Relaxed structures: Rh on GaSb(110)

The contact is strained to fit the semiconductor's face, in one or more orientations, and the learned potential PET-MAD chose the terminations. DFT then relaxed each cell, with the semiconductor's middle held.

A periodic cell with two interfaces (Ga40Rh74Sb39), relaxed in r2SCAN:
153
Lattice="4.3361 6.1322 0 -8.6722 6.1322 0 -0.7621 0.986 38.967" pbc="T T T"
Ga -4.336 6.132 1.084
Ga 0 6.132 1.084
Sb -6.504 7.665 1.084
Sb -2.168 7.665 1.084
Sb 2.168 7.665 1.084
Ga -4.336 12.264 1.084
Ga -2.168 3.066 3.252
Sb -4.336 4.599 3.252
Sb 0 4.599 3.252
Ga -6.504 9.198 3.252
Ga -2.168 9.198 3.252
Sb -4.336 10.731 3.252
Ga -4.336 6.132 5.42
Ga 0 6.132 5.42
Sb -6.504 7.665 5.42
Sb -2.168 7.665 5.42
Sb 2.168 7.665 5.42
Ga -4.336 12.264 5.42
Ga -2.283 3.207 7.497
Ga -2.07 9.192 7.533
Sb -4.302 10.67 7.529
Sb 0.007 4.56 7.563
Ga -6.49 9.162 7.624
Sb -4.432 4.807 7.709
Ga -7.794 5.804 9.713
Sb 1.894 7.938 9.77
Ga 0.405 5.566 9.98
Rh -5.48 5.248 10.234
Sb -6.277 8.22 10.164
Sb -1.861 8.804 10.178
Ga -3.092 5.337 10.665
Rh -0.094 1.581 10.995
Rh -3.955 7.629 11.231
Ga 2.907 5.694 11.34
Rh -3.74 3.109 11.643
Rh -1.194 6.55 11.605
Ga -1.3 3.885 11.908
Rh 1.236 4.029 11.862
Sb -5.321 4.945 12.802
Ga -4.951 9.215 12.824
Rh -1.915 1.913 13.3
Sb -8.106 6.872 13.327
Ga -2.619 7.74 13.274
Sb 0.623 6.251 13.481
Rh 3.093 5.206 13.845
Rh -2.917 5.236 13.863
Rh -0.494 8.663 14.178
Rh -0.586 4.028 14.323
Rh -4.916 7.107 14.29
Rh -6.968 8.862 14.325
Rh -2.907 10.17 14.255
Rh -0.63 1.715 15.671
Rh -2.747 3.244 15.697
Rh -4.93 4.777 15.662
Rh -7.107 6.323 15.691
Rh -0.673 6.346 15.725
Rh -2.787 7.877 15.73
Rh 1.496 4.839 15.823
Rh -4.941 9.431 15.754
Rh -2.801 5.552 17.023
Rh -4.949 7.102 17.013
Rh -7.132 8.634 17.05
Rh -0.606 8.636 17.002
Rh -2.78 10.19 17.015
Rh -4.962 11.727 17.041
Rh -0.64 4.028 17.06
Rh 1.563 7.131 17.059
Rh -0.627 1.748 18.39
Rh -2.794 3.279 18.413
Rh -4.943 4.808 18.394
Rh 1.538 4.816 18.421
Rh -7.121 6.343 18.351
Rh -0.624 6.334 18.382
Rh -2.786 7.852 18.381
Rh -4.959 9.413 18.385
Rh -4.941 7.118 19.731
Rh -0.624 8.628 19.732
Rh -7.124 8.659 19.736
Rh -2.786 10.157 19.724
Rh -4.963 11.704 19.736
Rh -0.62 4.05 19.764
Rh -2.785 5.578 19.766
Rh 1.535 7.104 19.777
Rh -7.121 6.355 20.991
Rh -0.629 1.754 21.076
Rh -2.791 3.276 21.095
Rh -4.952 4.807 21.083
Rh 1.509 4.839 21.112
Rh -0.633 6.349 21.117
Rh -2.753 7.848 21.079
Rh -4.937 9.403 21.059
Rh -4.902 7.137 22.443
Rh -7.12 8.686 22.385
Rh -2.777 10.112 22.424
Rh -4.989 11.707 22.421
Rh -0.658 4.043 22.523
Rh -2.821 5.521 22.494
Rh 1.523 7.139 22.504
Rh -0.587 8.688 22.454
Sb -7.089 6.283 23.59
Ga -0.757 1.831 23.696
Rh 1.563 4.744 23.878
Rh -0.627 6.326 23.891
Rh -2.79 7.907 23.859
Rh -4.97 9.433 23.9
Rh -4.99 4.888 24.195
Rh -2.645 3.227 24.486
Ga -0.614 8.559 25.037
Ga 1.534 6.825 25.138
Rh -7.301 8.333 25.073
Ga -4.953 7.308 25.233
Rh -4.775 12.013 25.301
Ga -0.312 4.164 25.37
Sb -2.702 5.695 25.384
Sb -2.892 10.12 25.451
Ga -5.972 10.057 26.259
Sb -8.272 7.455 27.339
Sb 1.286 8.458 27.266
Rh -1.222 9.655 27.316
Rh 1.443 5.729 27.538
Rh -5.612 7.862 27.552
Rh -0.834 3.671 27.744
Sb -2.903 7.705 27.707
Ga -7.142 9.625 28.744
Sb -0.776 5.984 28.927
Sb -5.185 5.695 29.041
Ga -2.975 10.13 29.205
Sb -5.129 11.771 29.207
Ga -2.936 4.219 29.278
Sb -7.239 8.717 31.304
Ga -0.736 1.04 31.4
Sb -2.941 2.548 31.37
Ga -5.148 7.082 31.385
Ga -0.755 7.122 31.39
Sb -2.956 8.616 31.393
Ga -2.93 4.052 33.547
Ga 1.406 4.052 33.547
Sb -5.098 5.585 33.547
Sb -0.762 5.585 33.547
Ga -2.93 10.184 33.547
Sb -5.098 11.717 33.547
Ga -0.762 0.986 35.715
Sb -2.93 2.519 35.715
Ga -5.098 7.118 35.715
Ga -0.762 7.118 35.715
Sb -7.266 8.651 35.715
Sb -2.93 8.651 35.715
Ga -2.93 4.052 37.883
Ga 1.406 4.052 37.883
Sb -5.098 5.585 37.883
Sb -0.762 5.585 37.883
Ga -2.93 10.184 37.883
Sb -5.098 11.717 37.883

A periodic cell with two interfaces (Ga54Rh97Sb52), relaxed in r2SCAN:
203
Lattice="8.6722 0 0 0 12.2643 0 0.9792 5.8683 38.4201" pbc="T T T"
Sb 2.168 1.533 1.084
Sb 6.504 1.533 1.084
Ga 4.336 6.132 1.084
Ga 8.672 6.132 1.084
Sb 2.168 7.665 1.084
Sb 6.504 7.665 1.084
Ga 4.336 12.264 1.084
Ga 8.672 12.264 1.084
Ga 2.168 3.066 3.252
Ga 6.504 3.066 3.252
Sb 4.336 4.599 3.252
Sb 8.672 4.599 3.252
Ga 2.168 9.198 3.252
Ga 6.504 9.198 3.252
Sb 4.336 10.731 3.252
Sb 8.672 10.731 3.252
Sb 2.168 1.533 5.42
Sb 6.504 1.533 5.42
Ga 4.336 6.132 5.42
Ga 8.672 6.132 5.42
Sb 2.168 7.665 5.42
Sb 6.504 7.665 5.42
Ga 4.336 12.264 5.42
Ga 8.672 12.264 5.42
Sb 4.327 10.629 7.439
Ga 6.573 9.252 7.535
Ga 2.101 3.074 7.591
Ga 6.438 3.093 7.566
Sb 8.616 4.583 7.598
Ga 2.152 9.161 7.621
Sb 8.732 10.772 7.641
Sb 4.283 4.633 7.67
Ga 4.235 12.312 9.406
Sb 6.424 1.508 9.685
Ga 8.736 12.468 9.697
Sb 6.625 7.812 9.758
Sb 2.252 1.719 9.907
Ga 8.585 5.886 9.913
Sb 2.191 7.615 9.858
Ga 4.4 5.739 10.133
Rh 4.527 7.907 11.317
Sb 4.722 10.504 11.371
Ga 8.423 8.387 11.671
Sb 1.811 4.971 12
Sb 1.805 10.325 12.111
Ga 7.369 12.14 12.136
Rh 1.047 12.855 12.1
Rh 5.998 1.973 12.233
Sb 5.794 4.496 12.191
Rh 8.063 5.814 12.383
Rh 1.989 7.571 12.557
Ga 8.382 2.659 12.922
Sb 3.474 13.53 13.116
Sb 6.27 7.995 13.335
Rh 5.364 11.775 13.522
Rh 3.807 9.379 13.635
Rh 8.068 10.196 13.553
Rh 4.642 3.213 14.361
Rh 5.904 5.734 14.504
Ga 3.499 6.908 14.52
Ga 0.505 12.544 14.567
Ga 6.5 13.82 14.662
Sb 2.132 3.839 14.795
Ga 8.264 5.058 14.796
Sb 0.916 8.368 14.821
Ga 3.11 11.36 15.005
Ga 5.925 10.117 15.188
Rh 8.517 2.64 15.658
Rh 2.366 13.718 15.824
Rh 5.337 7.967 15.946
Rh 7.248 11.897 16.027
Rh 1.571 6.084 16.113
Rh 0.824 10.596 16.141
Rh 4.002 5.029 16.246
Rh 7.784 7.122 16.183
Rh 4.775 12.808 16.165
Ga 6.27 3.815 16.277
Rh 3.09 9.246 16.253
Rh 4.295 2.704 17.522
Rh 1.927 3.755 17.533
Rh 8.248 4.876 17.488
Rh 7.451 9.416 17.495
Rh 5.1 10.513 17.53
Rh 1.108 8.261 17.624
Rh 2.763 11.64 17.582
Rh 9.114 12.836 17.551
Rh 6.728 13.897 17.585
Rh 5.896 6.056 17.671
Rh 3.52 7.141 17.664
Rh 3.901 4.896 18.934
Rh 1.528 6.023 18.942
Rh 7.849 7.159 18.941
Rh 5.504 8.313 18.922
Rh 3.133 9.414 18.938
Rh 0.762 10.532 18.898
Rh 7.093 11.627 18.899
Rh 4.737 12.75 18.902
Rh 2.362 13.86 18.931
Rh 6.289 3.82 18.961
Rh 8.665 14.994 18.957
Rh 1.949 3.817 20.309
Rh 8.246 4.936 20.299
Rh 5.869 6.046 20.317
Rh 3.502 7.16 20.309
Rh 1.163 8.305 20.312
Rh 7.482 9.434 20.27
Rh 5.113 10.515 20.303
Rh 2.755 11.63 20.288
Rh 9.065 12.751 20.302
Rh 6.698 13.859 20.282
Rh 4.321 14.957 20.315
Rh 6.292 3.804 21.699
Rh 3.919 4.926 21.684
Rh 1.546 6.059 21.688
Rh 7.861 7.176 21.662
Rh 5.496 8.29 21.653
Rh 3.132 9.404 21.69
Rh 0.771 10.542 21.682
Rh 7.088 11.641 21.688
Rh 4.722 12.755 21.685
Rh 2.348 13.845 21.686
Rh 8.649 14.965 21.708
Rh 1.947 3.848 23.021
Rh 8.252 4.94 23.018
Rh 5.908 6.041 23.009
Rh 3.522 7.158 23.029
Rh 1.14 8.271 23.036
Rh 7.473 9.388 23.03
Rh 5.108 10.52 23.013
Rh 2.735 11.631 23.042
Rh 9.047 12.756 23.121
Rh 6.693 13.863 23.059
Rh 4.344 14.984 23.073
Rh 3.962 4.979 24.37
Rh 7.853 7.179 24.383
Rh 5.474 8.217 24.369
Rh 3.098 9.353 24.406
Rh 0.824 10.483 24.369
Rh 2.348 13.869 24.407
Ga 6.35 3.99 24.516
Rh 1.505 6.036 24.53
Rh 7.102 11.543 24.48
Rh 4.673 12.722 24.457
Rh 8.626 15.092 24.532
Ga 6.733 13.75 25.636
Sb 5.062 10.443 25.748
Ga 3.433 7.16 25.834
Rh 9.056 12.798 25.946
Rh 4.487 14.996 25.85
Sb 2.039 16.133 25.871
Rh 5.774 6.111 26.05
Rh 1.227 8.326 26.01
Rh 7.072 8.709 26.475
Ga 8.729 10.503 26.698
Sb 8.367 6.161 26.759
Rh 2.626 10.562 26.932
Sb 2.783 13.077 26.857
Rh 7.121 15.954 27.03
Rh 6.614 11.545 27.517
Rh 2.371 5.595 27.833
Ga 5.284 7.737 27.794
Ga 8.021 13.704 28.027
Ga 5.405 13.939 27.98
Sb 4.986 4.683 28.241
Rh 3.131 15.086 28.43
Rh 3.089 8.298 28.483
Rh 9.122 7.602 28.76
Ga 7.276 9.446 28.835
Sb 4.533 10.539 28.887
Sb 9.334 16.115 28.88
Sb 1.327 10.112 29.193
Ga 5.299 5.735 30.75
Ga 0.915 5.885 30.686
Sb 7.306 7.505 30.747
Sb 3.14 13.791 30.695
Sb 3.17 7.274 30.833
Sb 7.522 13.465 30.785
Ga 1.095 12.109 30.984
Ga 5.183 12.138 30.988
Ga 3.147 8.934 33
Ga 7.483 8.934 33
Sb 0.979 10.467 33
Sb 5.315 10.467 33
Ga 3.147 15.066 33
Ga 7.483 15.066 33
Sb 0.979 16.6 33
Sb 5.315 16.6 33
Ga 0.979 5.868 35.168
Ga 5.315 5.868 35.168
Sb 3.147 7.401 35.168
Sb 7.483 7.401 35.168
Ga 0.979 12 35.168
Ga 5.315 12 35.168
Sb 3.147 13.534 35.168
Sb 7.483 13.534 35.168
Ga 3.147 8.934 37.336
Ga 7.483 8.934 37.336
Sb 0.979 10.467 37.336
Sb 5.315 10.467 37.336
Ga 3.147 15.067 37.336
Ga 7.483 15.067 37.336
Sb 0.979 16.6 37.336
Sb 5.315 16.6 37.336
